Relaxed structures: P-6c2 BaTiSi3O9(0001) on I-42d CdSnP2(101)

4 cells of BaTiSi3O9(0001) on 4 of CdSnP2(101), with [10-10] along [010]; the film is strained by +2.9% and −2.1% in the plane and −0.2% along its normal. The learned potential PET-MAD placed the film on the substrate, for up to three pairs of terminations. DFT then relaxed up to 6 Å on each side of the interface, with the rest of the substrate held and the rest of the film rigid, and the same atoms of each slab alone.

The interface (16 Ba, 40 Cd, 144 O, 80 P, 48 Si, 40 Sn and 16 Ti atoms), relaxed in r2SCAN+rVV10:
384
Lattice="11.823 0 0 0 12.987 0 0 0 60.48" pbc="T T F"
P 2.355 7.151 7.471
P 8.266 7.151 7.471
Cd 2.759 9.719 8.241
Cd 8.67 9.719 8.241
P 1.536 12.006 8.282
P 7.448 12.006 8.282
Cd 5.034 3.222 8.384
Cd 10.945 3.222 8.384
P 3.956 5.86 8.401
P 9.868 5.86 8.401
Sn 3.137 1.017 8.91
Sn 9.049 1.017 8.91
Sn 0.231 7.298 9.079
Sn 6.143 7.298 9.079
P 1.375 2.85 9.691
P 7.287 2.85 9.691
P 4.79 9.378 9.71
P 10.702 9.378 9.71
Sn 0.167 11.456 10.342
Sn 6.078 11.456 10.342
Sn 2.785 4.839 10.493
Sn 8.696 4.839 10.493
P 4.396 0.248 11.017
P 10.308 0.248 11.017
P 1.484 6.83 11.189
P 7.396 6.83 11.189
Cd 3.107 8.804 11.659
Cd 9.019 8.804 11.659
Cd 5.879 2.18 11.757
Cd 11.79 2.18 11.757
P 4.369 4.184 12.361
P 10.28 4.184 12.361
P 1.477 10.684 12.383
P 7.388 10.684 12.383
Cd 0 6.143 13.05
Cd 5.912 6.143 13.05
Cd 2.956 12.637 13.05
Cd 8.867 12.637 13.05
P 1.478 1.631 13.749
P 7.389 1.631 13.749
P 4.434 8.124 13.749
P 10.345 8.124 13.749
Sn 2.956 3.569 14.366
Sn 8.867 3.569 14.366
Sn 0 10.063 14.366
Sn 5.912 10.063 14.366
P 1.524 5.529 15.024
P 7.436 5.529 15.024
P 4.48 12.022 15.024
P 10.392 12.022 15.024
Sn 0 0.995 15.681
Sn 5.912 0.995 15.681
Sn 2.956 7.489 15.681
Sn 8.867 7.489 15.681
P 4.434 2.934 16.298
P 10.345 2.934 16.298
P 1.478 9.427 16.298
P 7.389 9.427 16.298
Cd 0 4.915 16.997
Cd 5.912 4.915 16.997
Cd 2.956 11.408 16.997
Cd 8.867 11.408 16.997
P 1.431 0.381 17.655
P 7.343 0.381 17.655
P 4.387 6.874 17.655
P 10.299 6.874 17.655
Cd 2.956 2.341 18.313
Cd 8.867 2.341 18.313
Cd 0 8.834 18.313
Cd 5.912 8.834 18.313
P 1.478 4.321 19.012
P 7.389 4.321 19.012
P 4.434 10.815 19.012
P 10.345 10.815 19.012
Sn 2.956 6.26 19.629
Sn 8.867 6.26 19.629
Sn 0 12.753 19.629
Sn 5.912 12.753 19.629
P 4.48 1.726 20.287
P 10.392 1.726 20.287
P 1.524 8.22 20.287
P 7.436 8.22 20.287
Sn 0 3.686 20.945
Sn 5.912 3.686 20.945
Sn 2.956 10.179 20.945
Sn 8.867 10.179 20.945
P 4.434 5.625 21.562
P 10.345 5.625 21.562
P 1.478 12.118 21.562
P 7.389 12.118 21.562
Cd 2.956 1.112 22.261
Cd 8.867 1.112 22.261
Cd 0 7.605 22.261
Cd 5.912 7.605 22.261
P 1.431 3.072 22.919
P 7.343 3.072 22.919
P 4.387 9.565 22.919
P 10.299 9.565 22.919
Cd 2.956 5.031 23.577
Cd 8.867 5.031 23.577
Cd 0 11.525 23.577
Cd 5.912 11.525 23.577
P 4.434 0.519 24.276
P 10.345 0.519 24.276
P 1.478 7.012 24.276
P 7.389 7.012 24.276
Sn 0 2.457 24.893
Sn 5.912 2.457 24.893
Sn 2.956 8.951 24.893
Sn 8.867 8.951 24.893
P 4.48 4.417 25.551
P 10.392 4.417 25.551
P 1.524 10.911 25.551
P 7.436 10.911 25.551
Sn 0 6.377 26.209
Sn 5.912 6.377 26.209
Sn 2.956 12.87 26.209
Sn 8.867 12.87 26.209
P 1.478 1.822 26.825
P 7.389 1.822 26.825
P 4.434 8.315 26.825
P 10.345 8.315 26.825
Cd 2.956 3.803 27.525
Cd 8.867 3.803 27.525
Cd 0 10.296 27.525
Cd 5.912 10.296 27.525
P 1.596 5.87 28.024
P 7.32 5.792 28.228
P 10.256 12.138 28.231
P 4.485 12.271 28.229
Cd 11.607 1.232 28.627
Cd 8.607 7.947 28.792
Cd 5.844 1.411 28.862
Cd 3.121 7.762 28.949
P 10.314 3.23 29.461
P 1.613 9.761 29.489
P 4.265 3.294 29.637
Sn 11.819 5.215 29.762
P 7.244 9.755 30.111
P 1.777 0.896 30.184
Sn 5.709 5.26 30.151
Sn 2.991 11.721 30.23
P 10.564 7.344 30.37
Sn 8.908 11.631 30.352
P 7.648 0.737 30.696
P 4.625 7.364 30.935
Sn 0.249 9.023 31.423
Sn 8.951 2.804 31.565
Sn 2.852 2.494 31.784
P 1.217 4.571 31.819
P 7.526 4.868 31.994
Cd 5.742 12.782 32.047
Cd 0.463 12.949 32.021
P 10.787 11.077 32.34
Cd 9.457 6.527 32.444
Cd 2.882 6.37 32.467
Sn 6.507 9.053 32.536
P 3.862 11.073 32.534
P 5.149 2.282 32.692
P 11.105 4.435 32.76
O 1.039 7.918 33.007
O 8.505 8.452 33.314
O 1.308 1.339 33.431
O 8.748 2.135 33.441
O 6.926 4.378 33.408
O 6.94 10.819 33.476
Si 0.485 8.206 34.533
O 6.468 0.082 34.584
O 10.685 7.844 34.556
O 0.548 9.836 34.623
Si 5.349 1.29 34.662
O 6.707 6.551 34.743
Si 5.681 7.808 34.711
Si 9.284 8.729 34.712
Si 11.18 10.917 34.656
Si 3.543 11.988 34.683
O 10.831 1.402 34.846
Si 0.619 1.705 34.828
Si 6.416 4.953 34.843
Si 3.53 5.745 34.787
O 3.887 0.578 34.94
Si 9.446 2.282 34.868
Si 11.432 4.356 34.914
Si 6.435 11.447 34.876
O 4.83 4.724 35.022
O 9.749 10.266 35.039
O 4.179 7.28 35.087
O 0.817 3.3 35.158
O 4.848 11.139 35.221
O 9.944 3.787 35.325
O 2.388 11.563 35.719
O 1.343 7.67 35.778
O 11.52 12.006 35.76
O 11.626 5.585 35.898
O 5.897 8.851 35.886
O 8.46 1.783 36.031
O 5.673 2.175 35.96
O 7.291 4.373 36.036
O 2.607 5.274 36.038
O 8.508 8.296 36.042
O 1.38 1.097 36.105
O 7.318 11.046 36.151
Ba 3.324 9.298 36.994
Ti 1.237 12.485 37.044
Ti 7.133 2.742 37.096
Ba 3.217 2.84 37.065
Ti 1.254 6.11 37.069
Ti 7.219 9.326 37.14
Ba 9.184 5.98 37.169
Ba 9.213 12.542 37.2
O 1.228 10.9 38.148
O 11.642 0.217 38.192
O 2.664 0.261 38.163
O 7.17 1.184 38.197
O 5.705 3.477 38.191
O 8.547 3.569 38.208
O 1.223 4.491 38.18
O 11.621 6.782 38.16
O 2.643 6.901 38.209
O 7.175 7.709 38.202
O 5.724 9.962 38.199
O 8.597 10.117 38.203
Si 6.445 0.691 39.533
O 4.819 0.975 39.531
Si 11.491 1.092 39.532
O 9.949 1.695 39.53
O 0.732 2.317 39.531
Si 9.39 3.245 39.531
Si 0.533 3.938 39.533
O 10.731 4.222 39.531
Si 5.579 4.338 39.532
O 4.037 4.942 39.53
O 6.643 5.564 39.531
Si 3.478 6.492 39.531
Si 6.445 7.185 39.533
O 4.819 7.468 39.531
Si 11.491 7.585 39.532
O 9.949 8.188 39.53
O 0.732 8.81 39.531
Si 9.39 9.739 39.531
Si 0.533 10.432 39.533
O 10.731 10.715 39.531
Si 5.579 10.832 39.532
O 4.037 11.435 39.53
O 6.643 12.057 39.531
Si 3.478 12.985 39.531
O 11.62 0.234 40.88
O 2.651 0.355 40.868
O 7.193 1.188 40.871
O 5.709 3.481 40.88
O 8.563 3.602 40.868
O 1.282 4.434 40.871
O 11.62 6.728 40.88
O 2.651 6.849 40.868
O 7.193 7.681 40.871
O 5.709 9.974 40.88
O 8.563 10.096 40.868
O 1.282 10.928 40.871
Ba 3.253 2.771 41.972
Ti 7.155 2.771 41.973
Ti 1.243 6.018 41.973
Ba 9.165 6.017 41.972
Ba 3.253 9.264 41.972
Ti 7.155 9.264 41.973
Ti 1.243 12.511 41.973
Ba 9.165 12.511 41.972
O 1.284 1.109 43.075
O 8.555 1.94 43.081
O 5.71 2.057 43.064
O 7.195 4.355 43.075
O 2.643 5.186 43.081
O 11.622 5.303 43.064
O 1.284 7.602 43.075
O 8.555 8.433 43.081
O 5.71 8.55 43.064
O 7.195 10.849 43.075
O 2.643 11.68 43.081
O 11.622 11.797 43.064
O 4.042 0.595 44.412
Si 5.585 1.2 44.413
O 10.732 1.328 44.412
Si 0.537 1.607 44.413
Si 9.387 2.296 44.414
O 0.745 3.226 44.415
O 9.954 3.841 44.412
Si 11.497 4.447 44.413
O 4.821 4.575 44.412
Si 6.449 4.854 44.413
Si 3.476 5.543 44.414
O 6.656 6.473 44.415
O 4.042 7.088 44.412
Si 5.585 7.693 44.413
O 10.732 7.822 44.412
Si 0.537 8.1 44.413
Si 9.387 8.79 44.414
O 0.745 9.72 44.415
O 9.954 10.335 44.412
Si 11.497 10.94 44.413
O 4.821 11.069 44.412
Si 6.449 11.347 44.413
Si 3.476 12.036 44.414
O 6.656 12.967 44.415
O 8.558 1.939 45.749
O 2.646 5.186 45.749
O 8.558 8.433 45.749
O 2.646 11.68 45.749
O 1.284 1.107 45.75
O 5.71 2.056 45.762
O 7.196 4.354 45.75
O 11.621 5.303 45.762
O 1.284 7.601 45.75
O 5.71 8.55 45.762
O 7.196 10.847 45.75
O 11.621 11.796 45.762
Ba 3.252 2.773 46.858
Ti 7.153 2.771 46.854
Ti 1.242 6.018 46.854
Ba 9.164 6.02 46.858
Ba 3.252 9.267 46.858
Ti 7.153 9.264 46.854
Ti 1.242 12.511 46.854
Ba 9.164 12.513 46.858
O 11.614 0.153 47.912
O 11.614 6.647 47.912
O 2.644 0.369 48.012
O 7.195 1.243 48.036
O 5.651 3.456 47.98
O 8.481 3.643 47.968
O 1.406 4.447 47.955
O 2.644 6.862 48.012
O 7.195 7.737 48.036
O 5.651 9.95 47.98
O 8.481 10.136 47.968
O 1.406 10.94 47.955
O 10.766 4.228 49.014
O 10.766 10.721 49.014
O 9.962 1.695 49.115
O 0.735 2.279 49.085
O 9.962 8.188 49.115
O 0.735 8.772 49.085
Si 11.501 1.054 49.235
Si 9.473 3.246 49.159
Si 0.539 3.888 49.178
O 6.621 5.55 49.212
Si 11.501 7.548 49.235
Si 9.473 9.739 49.159
Si 0.539 10.381 49.178
O 6.621 12.044 49.212
Si 6.429 0.664 49.33
Si 5.524 4.368 49.284
Si 6.429 7.158 49.33
Si 5.524 10.862 49.284
Si 3.42 0.042 49.391
O 4.813 0.972 49.373
O 3.992 4.963 49.382
Si 3.42 6.535 49.391
O 4.813 7.465 49.373
O 3.992 11.457 49.382
O 11.602 0.284 50.61
O 8.841 3.608 50.617
O 1.094 4.263 50.632
O 11.602 6.777 50.61
O 8.841 10.101 50.617
O 1.094 10.757 50.632
O 2.609 0.417 50.724
O 7.16 1.069 50.73
O 5.72 3.597 50.705
O 2.609 6.911 50.724
O 7.16 7.563 50.73
O 5.72 10.091 50.705
Ti 7.307 2.821 51.382
Ti 7.307 9.315 51.382
Ba 3.216 2.958 51.551
Ba 3.216 9.451 51.551
Ti 1.299 5.734 51.85
Ti 1.299 12.227 51.85
Ba 9.667 5.892 51.956
Ba 9.667 12.385 51.956
O 2.585 4.94 52.716
O 2.585 11.434 52.716
O 7.49 2.922 53.016
O 11.785 5.789 53.002
O 7.49 9.416 53.016
O 11.785 12.283 53.002

The strained slab of P-6c2 BaTiSi3O9(0001) alone (16 Ba, 144 O, 48 Si and 16 Ti atoms), relaxed in r2SCAN+rVV10:
224
Lattice="11.823 0 0 0 12.987 0 0 0 33.6" pbc="T T F"
O 7.301 1.261 7.04
O 4.479 0.301 7.121
O 6.595 3.887 7.131
O 8.998 9.327 7.246
O 6.593 11.784 7.325
O 9.439 3.032 7.394
O 11.804 11.971 7.42
Si 6.086 0.333 7.52
O 11.805 1.889 7.529
O 1.69 6.648 7.594
O 5.758 9.175 7.688
O 0.941 9.312 7.713
Si 8.526 1.782 7.943
O 9.651 0.532 8.038
Si 10.935 3.179 7.951
Si 11.299 0.382 8.081
O 4.222 4.954 8.062
Si 5.944 4.829 8.155
O 6.346 6.46 8.167
Si 0.703 7.794 8.305
Si 6.054 10.642 8.342
Si 3.055 6.072 8.394
O 10.893 7.627 8.419
Si 0.307 10.665 8.405
Si 5.528 7.801 8.545
Si 9.747 8.952 8.526
O 3.904 7.465 8.578
Si 4.15 12.85 8.715
O 11.287 4.322 8.911
O 4.529 11.225 8.88
O 5.64 0.585 9.143
O 10.74 10.204 9.15
O 2.851 0.419 9.427
O 8.146 2.021 9.497
O 1.415 11.154 9.484
O 11.762 0.361 9.612
O 7.071 10.626 9.603
O 6.505 4.28 9.699
O 2.389 5.32 9.693
O 8.784 8.455 9.804
O 1.234 7.717 9.859
O 5.79 8.25 10.057
Ba 9.197 6.001 10.218
Ba 3.254 2.894 10.615
Ba 9.002 12.433 10.644
Ba 3.332 9.443 10.689
Ti 1.272 12.548 10.787
Ti 7.164 2.937 10.855
Ti 7.279 9.168 10.85
Ti 1.348 6.205 10.986
O 2.627 0.373 11.919
O 7.137 1.266 11.882
O 5.619 3.412 11.932
O 8.576 3.646 11.86
O 1.268 4.486 11.901
O 11.572 6.698 11.889
O 2.692 6.963 11.927
O 5.757 9.969 11.925
O 8.568 10.167 11.93
O 1.299 11 11.939
O 11.667 0.173 11.959
O 7.342 7.646 11.991
Si 3.482 0.007 13.245
Si 6.448 0.701 13.246
O 4.823 0.984 13.244
Si 11.494 1.101 13.245
O 9.952 1.704 13.243
O 0.735 2.326 13.244
Si 9.393 3.254 13.245
Si 0.537 3.947 13.246
O 10.734 4.231 13.244
Si 5.583 4.348 13.245
O 4.041 4.951 13.243
O 6.647 5.573 13.244
Si 3.482 6.501 13.245
Si 6.448 7.194 13.246
O 4.823 7.478 13.244
Si 11.494 7.594 13.245
O 9.952 8.198 13.243
O 0.735 8.819 13.244
Si 9.393 9.748 13.245
Si 0.537 10.441 13.246
O 10.734 10.725 13.244
Si 5.583 10.841 13.245
O 4.041 11.444 13.243
O 6.647 12.066 13.244
O 11.624 0.243 14.593
O 2.655 0.365 14.581
O 7.197 1.197 14.584
O 5.712 3.49 14.593
O 8.566 3.611 14.581
O 1.285 4.444 14.584
O 11.624 6.737 14.593
O 2.655 6.858 14.581
O 7.197 7.69 14.584
O 5.712 9.984 14.593
O 8.566 10.105 14.581
O 1.285 10.937 14.584
Ba 3.257 2.78 15.685
Ti 7.158 2.78 15.686
Ti 1.247 6.027 15.686
Ba 9.168 6.027 15.685
Ba 3.257 9.273 15.685
Ti 7.158 9.274 15.686
Ti 1.247 12.52 15.686
Ba 9.168 12.52 15.685
O 1.287 1.118 16.788
O 8.558 1.949 16.794
O 5.714 2.066 16.777
O 7.199 4.364 16.788
O 2.647 5.196 16.794
O 11.625 5.312 16.777
O 1.287 7.611 16.788
O 8.558 8.442 16.794
O 5.714 8.559 16.777
O 7.199 10.858 16.788
O 2.647 11.689 16.794
O 11.625 11.806 16.777
O 4.045 0.604 18.125
Si 5.589 1.209 18.126
O 10.736 1.338 18.125
Si 0.541 1.616 18.126
Si 9.391 2.305 18.127
O 0.748 3.236 18.128
O 9.957 3.851 18.125
Si 11.501 4.456 18.126
O 4.824 4.584 18.125
Si 6.452 4.863 18.126
Si 3.479 5.552 18.127
O 6.66 6.482 18.128
O 4.045 7.098 18.125
Si 5.589 7.702 18.126
O 10.736 7.831 18.125
Si 0.541 8.11 18.126
Si 9.391 8.799 18.127
O 0.748 9.729 18.128
O 9.957 10.344 18.125
Si 11.501 10.949 18.126
O 4.824 11.078 18.125
Si 6.452 11.356 18.126
Si 3.479 12.045 18.127
O 6.66 12.976 18.128
O 1.288 1.116 19.463
O 8.561 1.949 19.462
O 5.713 2.065 19.475
O 7.199 4.363 19.463
O 2.65 5.196 19.462
O 11.625 5.312 19.475
O 1.288 7.61 19.463
O 8.561 8.442 19.462
O 5.713 8.559 19.475
O 7.199 10.857 19.463
O 2.65 11.689 19.462
O 11.625 11.806 19.475
Ba 3.256 2.782 20.571
Ti 7.157 2.78 20.567
Ti 1.245 6.027 20.567
Ba 9.167 6.029 20.571
Ba 3.256 9.276 20.571
Ti 7.157 9.274 20.567
Ti 1.245 12.52 20.567
Ba 9.167 12.523 20.571
O 11.617 0.163 21.625
O 11.617 6.656 21.625
O 2.648 0.378 21.725
O 7.199 1.252 21.749
O 5.655 3.466 21.693
O 8.484 3.652 21.681
O 1.409 4.456 21.668
O 2.648 6.872 21.725
O 7.199 7.746 21.749
O 5.655 9.959 21.693
O 8.484 10.145 21.681
O 1.409 10.949 21.668
O 10.769 4.237 22.727
O 10.769 10.73 22.727
O 9.965 1.704 22.828
O 0.738 2.288 22.798
O 9.965 8.197 22.828
O 0.738 8.781 22.798
Si 11.505 1.063 22.948
Si 9.477 3.255 22.872
Si 0.543 3.897 22.891
O 6.625 5.56 22.925
Si 11.505 7.557 22.948
Si 9.477 9.749 22.872
Si 0.543 10.391 22.891
O 6.625 12.053 22.925
Si 6.432 0.674 23.042
Si 5.528 4.378 22.997
Si 6.432 7.167 23.042
Si 5.528 10.871 22.997
Si 3.424 0.051 23.104
O 4.817 0.981 23.086
O 3.995 4.972 23.095
Si 3.424 6.544 23.104
O 4.817 7.475 23.086
O 3.995 11.466 23.095
O 11.605 0.293 24.323
O 8.845 3.617 24.33
O 1.097 4.272 24.345
O 11.605 6.787 24.323
O 8.845 10.11 24.33
O 1.097 10.766 24.345
O 2.612 0.426 24.437
O 7.164 1.078 24.443
O 5.724 3.606 24.418
O 2.612 6.92 24.437
O 7.164 7.572 24.443
O 5.724 10.1 24.418
Ti 7.311 2.831 25.095
Ti 7.311 9.324 25.095
Ba 3.22 2.967 25.264
Ba 3.22 9.46 25.264
Ti 1.302 5.743 25.563
Ti 1.302 12.236 25.563
Ba 9.671 5.901 25.669
Ba 9.671 12.394 25.669
O 2.588 4.949 26.429
O 2.588 11.443 26.429
O 7.493 2.931 26.729
O 11.788 5.799 26.715
O 7.493 9.425 26.729
O 11.788 12.292 26.715
